Relaxed point defects in Y3In (P63/mmc)

Each is one defect in a periodic cell, named by the atoms that it adds and removes. Nearby atoms may have rearranged, and its site needn't be the most stable one. Unless it was free, the lattice is the bulk crystal's, which may come from another functional.

One Y vacancy (In12Y35), relaxed in PBEsol:
47
Lattice="0 0 10.8519 10.2603 5.9238 0 -10.2603 5.9238 0" pbc="T T T"
Y -1.769 1.026 1.356
Y 1.793 1.356 1.356
Y -3.48 3.931 1.356
In -6.84 4.018 1.356
In -0.159 3.959 1.356
Y -1.651 6.949 1.356
Y 1.693 6.98 1.356
Y 5.148 6.98 1.356
Y -5.213 7.28 1.356
In -3.261 9.883 1.356
Y 0.06 9.855 1.356
Y 1.758 4.757 3.847
Y 5.082 4.757 3.847
Y -8.483 4.948 4.028
Y -5.198 4.948 4.028
Y -0.084 2.025 4.13
Y -1.604 4.92 4.083
Y 8.444 4.92 4.083
In -6.84 7.851 4.131
Y -3.336 7.948 4.13
In 0.044 7.89 4.055
In 6.796 7.89 4.055
Y 3.42 7.965 4.093
Y -1.771 1.043 6.782
Y -3.44 3.854 6.782
In 0.043 3.945 6.782
Y 3.42 3.881 6.782
In 6.797 3.945 6.782
Y 1.64 6.828 6.782
Y 5.2 6.828 6.782
Y -8.477 6.884 6.782
Y -5.204 6.884 6.782
Y -1.649 6.967 6.782
Y 0.02 9.778 6.782
In 3.42 9.847 6.782
Y -0.084 2.025 9.434
In -6.84 7.851 9.434
Y -3.336 7.948 9.434
Y -8.483 4.948 9.537
Y -5.198 4.948 9.537
Y -1.604 4.92 9.482
Y 8.444 4.92 9.482
In 0.044 7.89 9.51
In 6.796 7.89 9.51
Y 3.42 7.965 9.472
Y 1.758 4.757 9.718
Y 5.082 4.757 9.718
